Relaxed structures: P4/nmm ZrSiS(001) on Pnma SrRuO3(101)

5 cells of ZrSiS(001) on 1 of SrRuO3(101), with [2-10] along [010]; the film is strained by −0.9% and −1.0% in the plane and +1.0% along its normal. The learned potential PET-MAD placed the film on the substrate, for up to three pairs of terminations. DFT then relaxed up to 6 Å on each side of the interface, with the rest of the substrate held and the rest of the film rigid, and the same atoms of each slab alone.

The interface (36 O, 12 Ru, 20 S, 20 Si, 12 Sr and 20 Zr atoms), relaxed in r2SCAN+rVV10:
120
Lattice="7.8481 0 0 0 7.8487 0 0 0 40.96" pbc="T T F"
O 4.149 1.884 6.771
O 7.623 1.884 6.771
O 1.962 3.643 6.768
O 5.886 7.539 6.797
Ru 0 3.847 7
Ru 3.924 3.847 7
Ru 0 7.771 7
Ru 3.924 7.771 7
O 1.962 0.155 7.202
O 5.886 4.051 7.231
O 0.225 5.81 7.228
O 3.699 5.81 7.228
Sr 5.886 1.972 8.861
Sr 5.886 5.922 8.887
O 4.149 0.164 8.961
O 7.623 0.164 8.961
O 0.225 3.631 8.962
O 3.699 3.631 8.962
Sr 1.962 5.722 9.036
Sr 1.962 1.823 9.062
O 5.886 3.64 10.721
O 4.149 5.834 10.695
O 7.623 5.834 10.695
O 1.962 7.593 10.693
Ru 0 3.873 10.924
Ru 3.924 3.873 10.924
Ru 0 7.797 10.924
Ru 3.924 7.797 10.924
O 1.962 4.105 11.126
O 5.886 0.152 11.155
O 0.225 1.911 11.152
O 3.699 1.911 11.152
Sr 5.886 2.014 12.808
Sr 5.884 5.905 12.798
O 4.112 4.082 12.867
O 7.657 4.085 12.862
O 0.192 7.607 12.865
O 3.732 7.606 12.865
Sr 1.964 1.839 12.957
Sr 1.962 5.786 12.987
O 4.169 1.929 14.649
O 7.606 1.942 14.649
O 1.953 3.672 14.674
O 5.892 7.568 14.681
Ru 3.913 3.885 14.889
Ru 7.84 3.901 14.885
Ru 0.002 7.837 14.884
Ru 3.936 7.821 14.889
O 1.969 0.228 15.025
O 5.877 4.151 15.052
O 0.255 5.868 15.075
O 3.666 5.853 15.072
Sr 5.879 2.013 16.674
O 4.128 0.098 16.798
O 7.692 0.152 16.797
O 3.735 3.707 16.797
O 0.127 3.765 16.798
Sr 5.914 6.024 16.764
Sr 1.937 1.91 16.863
Sr 1.97 5.726 16.869
S 2.668 0.315 19.681
S 5.85 1.889 19.724
S 1.18 3.449 19.71
S 4.286 5.068 19.674
S 7.417 6.553 19.68
Zr 0.355 1.091 20.755
Zr 3.496 2.678 20.756
Zr 6.642 4.24 20.755
Zr 1.927 5.808 20.782
Zr 5.057 7.379 20.752
Si 6.631 0.311 22.903
Si 4.278 1.102 22.903
Si 1.926 1.883 22.905
Si 7.421 2.666 22.905
Si 5.068 3.456 22.904
Si 2.716 4.237 22.91
Si 0.355 5.019 22.91
Si 5.849 5.809 22.902
Si 3.496 6.598 22.908
Si 1.135 7.378 22.909
Zr 2.71 0.314 25.097
Zr 5.85 1.884 25.097
Zr 1.141 3.454 25.097
Zr 4.28 5.023 25.097
Zr 7.419 6.593 25.097
S 0.356 1.099 25.999
S 3.495 2.669 25.999
S 6.634 4.239 25.999
S 1.925 5.808 25.999
S 5.065 7.378 25.999
S 2.71 0.311 28.01
S 5.849 1.881 28.01
S 1.14 3.451 28.01
S 4.279 5.021 28.01
S 7.419 6.59 28.01
Zr 0.355 1.095 28.913
Zr 3.495 2.665 28.913
Zr 6.634 4.235 28.913
Zr 1.925 5.805 28.913
Zr 5.064 7.374 28.913
Si 6.631 0.312 31.08
Si 4.279 1.096 31.081
Si 1.922 1.881 31.08
Si 7.418 2.666 31.081
Si 5.062 3.451 31.08
Si 2.709 4.235 31.081
Si 0.353 5.021 31.08
Si 5.848 5.805 31.081
Si 3.492 6.59 31.08
Si 1.139 7.375 31.081
Zr 2.709 0.314 33.248
Zr 5.848 1.884 33.248
Zr 1.139 3.453 33.248
Zr 4.278 5.023 33.248
Zr 7.418 6.593 33.248
S 0.353 1.098 34.221
S 3.492 2.668 34.221
S 6.631 4.237 34.221
S 1.923 5.807 34.221
S 5.062 7.377 34.221

The strained slab of P4/nmm ZrSiS(001) alone (20 S, 20 Si and 20 Zr atoms), relaxed in r2SCAN+rVV10:
60
Lattice="7.8481 0 0 0 7.8487 0 0 0 28" pbc="T T F"
S 2.71 0.312 6.742
S 5.849 1.881 6.742
S 1.14 3.451 6.742
S 4.279 5.021 6.742
S 7.419 6.591 6.742
Zr 0.355 1.097 7.74
Zr 3.494 2.666 7.74
Zr 6.634 4.236 7.74
Zr 1.925 5.806 7.74
Zr 5.064 7.375 7.74
Si 6.634 0.311 9.91
Si 4.279 1.096 9.91
Si 1.925 1.881 9.91
Si 7.419 2.666 9.91
Si 5.064 3.451 9.91
Si 2.71 4.236 9.91
Si 0.355 5.021 9.91
Si 5.849 5.806 9.91
Si 3.494 6.59 9.91
Si 1.14 7.375 9.91
Zr 2.71 0.311 12.097
Zr 5.849 1.881 12.097
Zr 1.14 3.451 12.097
Zr 4.279 5.02 12.097
Zr 7.419 6.59 12.097
S 0.355 1.096 12.999
S 3.494 2.666 12.999
S 6.634 4.236 12.999
S 1.925 5.805 12.999
S 5.064 7.375 12.999
S 2.709 0.308 15.01
S 5.849 1.878 15.01
S 1.14 3.448 15.01
S 4.279 5.018 15.01
S 7.418 6.587 15.01
Zr 0.355 1.093 15.913
Zr 3.494 2.662 15.913
Zr 6.633 4.232 15.913
Zr 1.925 5.802 15.913
Zr 5.064 7.372 15.913
Si 6.631 0.309 18.08
Si 4.278 1.093 18.081
Si 1.922 1.879 18.08
Si 7.417 2.663 18.081
Si 5.061 3.448 18.08
Si 2.709 4.233 18.081
Si 0.352 5.018 18.08
Si 5.848 5.802 18.081
Si 3.492 6.588 18.08
Si 1.139 7.372 18.081
Zr 2.708 0.311 20.248
Zr 5.848 1.881 20.248
Zr 1.139 3.451 20.248
Zr 4.278 5.02 20.248
Zr 7.417 6.59 20.248
S 0.352 1.095 21.22
S 3.492 2.665 21.22
S 6.631 4.235 21.22
S 1.922 5.804 21.22
S 5.061 7.374 21.22

The interface (36 O, 12 Ru, 20 S, 20 Si, 12 Sr and 20 Zr atoms), relaxed in r2SCAN+rVV10:
120
Lattice="7.8481 0 0 0 7.8487 0 0 0 40.32" pbc="T T F"
Sr 5.886 1.972 6.78
Sr 5.886 5.922 6.806
O 4.149 0.164 6.88
O 7.623 0.164 6.88
O 0.225 3.631 6.881
O 3.699 3.631 6.881
Sr 1.962 1.823 6.981
Sr 1.962 5.722 6.955
O 5.886 3.64 8.64
O 4.149 5.834 8.614
O 7.623 5.834 8.614
O 1.962 7.593 8.612
Ru 0 3.873 8.843
Ru 3.924 3.873 8.843
Ru 0 7.797 8.843
Ru 3.924 7.797 8.843
O 1.962 4.105 9.045
O 5.886 0.152 9.074
O 0.225 1.911 9.072
O 3.699 1.911 9.072
Sr 5.886 2.023 10.73
Sr 5.886 5.922 10.704
O 4.149 4.114 10.804
O 7.623 4.114 10.804
O 0.225 7.581 10.806
O 3.699 7.581 10.806
Sr 1.962 1.823 10.88
Sr 1.962 5.774 10.905
O 4.083 1.931 12.454
O 7.686 1.929 12.467
O 5.888 7.639 12.494
O 1.968 3.739 12.591
Ru 3.962 3.884 12.761
Ru 7.823 3.881 12.761
Ru 3.941 7.829 12.764
Ru 7.835 7.823 12.764
O 5.892 4.112 12.887
O 0.172 5.854 12.939
O 3.761 5.857 12.946
O 1.963 0.165 12.957
O 4.204 0.242 14.669
O 7.568 0.207 14.675
O 0.034 3.592 14.675
O 3.928 3.588 14.672
Sr 1.962 5.816 14.732
Sr 5.896 5.937 14.77
Sr 1.975 1.938 14.871
Sr 5.908 2.01 15.03
O 0.023 5.795 16.276
O 3.915 5.936 16.254
O 1.91 7.754 16.274
O 2.046 3.985 16.397
Ru 3.821 0.035 16.675
Ru 0.14 3.854 16.717
Ru 3.995 4.036 16.677
O 5.962 3.962 16.655
Ru 7.804 7.699 16.683
O 0.104 1.861 16.846
O 3.861 2.014 16.855
O 5.825 7.766 16.857
S 2.9 0.273 18.9
S 1.087 3.604 18.926
S 4.292 4.966 18.883
S 7.599 6.766 18.902
S 5.934 1.957 19.022
Zr 3.598 2.688 19.842
Zr 5.189 7.459 19.842
Zr 0.418 1.196 19.855
Zr 6.684 4.282 19.879
Zr 2.013 5.863 19.912
Si 6.731 0.373 22.037
Si 4.367 1.146 22.034
Si 2.012 1.941 22.014
Si 7.503 2.737 22.045
Si 5.135 3.508 22.041
Si 2.791 4.284 22.032
Si 0.432 5.09 22.038
Si 5.933 5.871 22.018
Si 3.594 6.644 22.031
Si 1.232 7.448 22.033
Zr 2.797 0.37 24.219
Zr 5.936 1.94 24.219
Zr 1.227 3.51 24.219
Zr 4.366 5.08 24.219
Zr 7.506 6.649 24.219
S 0.442 1.155 25.121
S 3.581 2.725 25.121
S 6.721 4.295 25.121
S 2.012 5.865 25.121
S 5.151 7.434 25.121
S 2.796 0.368 27.132
S 5.935 1.938 27.132
S 1.227 3.507 27.132
S 4.366 5.077 27.132
S 7.505 6.647 27.132
Zr 0.442 1.152 28.035
Zr 3.581 2.722 28.035
Zr 6.72 4.291 28.035
Zr 2.011 5.861 28.035
Zr 5.151 7.431 28.035
Si 6.718 0.368 30.202
Si 4.365 1.153 30.203
Si 2.009 1.938 30.202
Si 7.504 2.722 30.203
Si 5.148 3.507 30.202
Si 2.795 4.292 30.203
Si 0.439 5.077 30.202
Si 5.935 5.862 30.203
Si 3.579 6.647 30.202
Si 1.226 7.431 30.203
Zr 2.795 0.37 32.37
Zr 5.934 1.94 32.37
Zr 1.226 3.51 32.37
Zr 4.365 5.08 32.37
Zr 7.504 6.649 32.37
S 0.439 1.155 33.343
S 3.579 2.724 33.343
S 6.718 4.294 33.343
S 2.009 5.864 33.343
S 5.148 7.433 33.343
